Relaxed structures: F-43m SiGe(110) on Fm-3m CaF2(110)

3 cells of SiGe(110) on 3 of CaF2(110), with [1-1-2] along [1-1-2]; the film is strained by −1.9% and −1.9% in the plane and +1.3% along its normal. The learned potential PET-MAD placed the film on the substrate, for up to three pairs of terminations. DFT then relaxed up to 6 Å on each side of the interface, with the rest of the substrate held and the rest of the film rigid, and the same atoms of each slab alone.

The interface (Ca30F60Ge36H6Si36), relaxed in r2SCAN+rVV10:
168
Lattice="3.8374 5.4269 0 -7.6747 5.4269 0 0 0 57.6" pbc="T T F"
F 0.003 1.426 7.133
F -3.834 4 7.141
F 0.003 4 7.141
F -3.835 6.853 7.133
F 0.003 6.853 7.133
F -3.834 9.427 7.141
Ca -1.916 2.713 7.32
Ca -5.753 8.14 7.32
Ca -1.916 8.14 7.32
Ca -7.673 5.427 8.992
Ca -3.836 5.427 8.992
Ca 0.001 5.427 8.992
F -5.754 4.078 9.097
F -1.916 4.078 9.097
F 1.921 4.078 9.097
F -5.754 6.775 9.095
F -1.917 6.775 9.095
F 1.921 6.775 9.095
F 0.001 1.355 10.978
Ca -1.918 2.713 11.014
Ca 1.919 2.713 11.014
F -3.836 4.071 10.979
F 0.001 4.071 10.979
F -3.836 6.782 10.978
F 0.001 6.782 10.978
Ca -1.918 8.14 11.014
F -3.836 9.498 10.979
Ca 0 0 12.908
F -1.919 1.357 12.908
F -5.756 4.07 12.908
F -1.919 4.07 12.908
F 1.919 4.07 12.908
Ca -3.837 5.427 12.908
Ca 0 5.427 12.908
F -5.756 6.784 12.908
F -1.919 6.784 12.908
F 0 1.357 14.827
Ca -1.919 2.713 14.827
Ca 1.919 2.713 14.827
F -3.837 4.07 14.827
F 0 4.07 14.827
F -3.837 6.784 14.827
F 0 6.784 14.827
Ca -1.919 8.14 14.827
F -3.837 9.497 14.827
Ca 0 0 16.746
F -1.919 1.357 16.746
F -5.756 4.07 16.746
F -1.919 4.07 16.746
F 1.919 4.07 16.746
Ca -3.837 5.427 16.746
Ca 0 5.427 16.746
F -5.756 6.784 16.746
F -1.919 6.784 16.746
F 0 1.357 18.664
Ca -1.919 2.713 18.664
Ca 1.919 2.713 18.664
F -3.837 4.07 18.664
F 0 4.07 18.664
F -3.837 6.784 18.664
F 0 6.784 18.664
Ca -1.919 8.14 18.664
F -3.837 9.497 18.664
F -5.746 4.09 20.534
Ca 3.81 5.442 20.542
F -1.91 6.773 20.544
F -1.902 4.068 20.612
F 1.903 4.07 20.557
Ca -3.81 5.412 20.588
Ca 0.005 5.406 20.598
F -5.695 6.772 20.61
F 1.852 6.807 20.635
F -0.021 1.339 22.42
Ca -1.934 8.157 22.368
F -3.849 9.456 22.359
F -3.865 4.015 22.476
F 0.065 4.008 22.505
Ca -5.716 8.066 22.543
Ca -1.907 2.752 22.6
F -3.676 6.705 22.645
F -0.134 6.738 22.655
F -5.806 6.569 24.245
Ca -3.825 10.783 24.248
F -1.912 4.516 24.288
F -2.024 9.285 24.27
F -1.836 1.304 24.369
F 2.049 4.033 24.363
Ca 0.238 5.297 24.384
Ca -4.048 5.252 24.463
F -3.478 6.923 26.093
Ge 0.637 2.408 27.119
Ge -5.717 4.175 27.154
Ge -0.672 5.992 27.239
Si -2.63 7.333 27.485
Si -1.15 3.774 27.887
Si -7.458 5.606 27.879
Si 1.655 2.759 29.331
Ge -2.853 3.235 29.416
Si -4.786 4.632 29.367
Ge 2.346 5.03 29.408
Si 0.397 6.367 29.361
Ge -4.038 6.875 29.361
Ge 0.424 2.335 31.349
Si -1.53 3.678 31.388
Si 3.596 5.488 31.404
Ge -0.86 5.949 31.357
Si -2.811 7.299 31.368
Ge -2.142 9.569 31.373
Si 1.66 2.773 33.354
Ge -2.794 3.234 33.354
Si -4.735 4.582 33.354
Ge 2.323 5.043 33.354
Si 0.381 6.391 33.354
Ge -4.073 6.852 33.354
Ge 0.404 2.33 35.335
Si -1.538 3.678 35.334
Si 3.579 5.486 35.334
Ge -0.875 5.948 35.335
Si -2.817 7.295 35.334
Ge -2.154 9.565 35.335
Si 1.66 2.773 37.315
Ge -2.794 3.234 37.316
Si -4.735 4.582 37.315
Ge 2.323 5.043 37.316
Si 0.381 6.391 37.315
Ge -4.073 6.852 37.316
Ge 0.404 2.33 39.297
Si -1.538 3.678 39.296
Si 3.579 5.486 39.296
Ge -0.875 5.948 39.297
Si -2.817 7.295 39.296
Ge -2.154 9.565 39.297
Si 1.66 2.773 41.277
Ge -2.794 3.234 41.278
Si -4.735 4.582 41.277
Ge 2.323 5.043 41.278
Si 0.381 6.391 41.277
Ge -4.073 6.852 41.278
Ge 0.404 2.33 43.258
Si -1.538 3.678 43.258
Si 3.579 5.486 43.258
Ge -0.875 5.948 43.258
Si -2.817 7.295 43.258
Ge -2.154 9.565 43.258
Si 1.663 2.771 45.235
Ge -2.789 3.232 45.235
Si -4.733 4.58 45.235
Ge 2.327 5.041 45.235
Si 0.383 6.389 45.235
Ge -4.068 6.85 45.235
Ge 0.412 2.327 47.215
Si -1.535 3.674 47.216
Si 3.581 5.483 47.216
Ge -0.867 5.945 47.215
Si -2.814 7.292 47.216
Ge -2.146 9.563 47.215
Si 1.669 2.773 49.186
Ge -2.802 3.227 49.175
Si -4.726 4.582 49.186
Ge 2.315 5.036 49.175
Si 0.39 6.391 49.186
Ge -4.081 6.845 49.175
H 0.806 2.474 50.366
H -1.927 3.538 50.4
H -5.59 4.283 50.366
H 3.19 5.347 50.4
H -0.474 6.092 50.366
H -3.206 7.156 50.4

The strained slab of F-43m SiGe(110) alone (Ge36H6Si36), relaxed in r2SCAN+rVV10:
78
Lattice="3.8374 5.4269 0 -7.6747 5.4269 0 0 0 38.4" pbc="T T F"
Ge 0.703 2.407 7.545
Ge -5.692 4.216 7.544
Ge -0.576 6.025 7.545
Si -1.046 3.822 8.344
Si -7.441 5.63 8.344
Si -2.325 7.44 8.344
Si 1.678 2.749 9.781
Si -4.718 4.558 9.781
Si 0.399 6.367 9.781
Ge -2.751 3.221 9.869
Ge 2.366 5.03 9.869
Ge -4.03 6.839 9.869
Ge 0.471 2.329 11.819
Ge -0.808 5.947 11.819
Ge -2.087 9.565 11.819
Si -1.481 3.671 11.858
Si 3.635 5.48 11.858
Si -2.76 7.289 11.858
Si 1.706 2.766 13.824
Ge -2.748 3.227 13.824
Si -4.69 4.575 13.824
Ge 2.369 5.036 13.824
Si 0.427 6.384 13.824
Ge -4.027 6.845 13.824
Ge 0.45 2.323 15.805
Si -1.492 3.671 15.805
Si 3.625 5.48 15.805
Ge -0.829 5.941 15.805
Si -2.771 7.289 15.805
Ge -2.108 9.559 15.805
Si 1.706 2.766 17.786
Ge -2.748 3.227 17.786
Si -4.69 4.575 17.786
Ge 2.369 5.036 17.786
Si 0.427 6.384 17.786
Ge -4.027 6.845 17.786
Ge 0.45 2.323 19.767
Si -1.492 3.671 19.767
Si 3.625 5.48 19.767
Ge -0.829 5.941 19.767
Si -2.771 7.289 19.767
Ge -2.108 9.559 19.767
Si 1.706 2.766 21.747
Ge -2.748 3.227 21.748
Si -4.69 4.575 21.747
Ge 2.369 5.036 21.748
Si 0.427 6.384 21.747
Ge -4.027 6.845 21.748
Ge 0.45 2.323 23.729
Si -1.492 3.671 23.728
Si 3.625 5.48 23.728
Ge -0.829 5.941 23.729
Si -2.771 7.289 23.728
Ge -2.108 9.559 23.729
Si 1.708 2.765 25.705
Ge -2.744 3.225 25.705
Si -4.688 4.574 25.705
Ge 2.373 5.034 25.705
Si 0.429 6.383 25.705
Ge -4.023 6.843 25.705
Ge 0.458 2.32 27.685
Si -1.489 3.667 27.687
Si 3.627 5.476 27.687
Ge -0.821 5.938 27.685
Si -2.768 7.285 27.687
Ge -2.1 9.556 27.685
Ge -2.756 3.22 29.645
Ge 2.36 5.029 29.645
Ge -4.035 6.838 29.645
Si 1.715 2.766 29.657
Si -4.681 4.575 29.657
Si 0.436 6.384 29.657
H 0.851 2.467 30.836
H -5.544 4.276 30.836
H -0.428 6.085 30.836
H -1.881 3.531 30.87
H 3.236 5.34 30.87
H -3.16 7.149 30.87
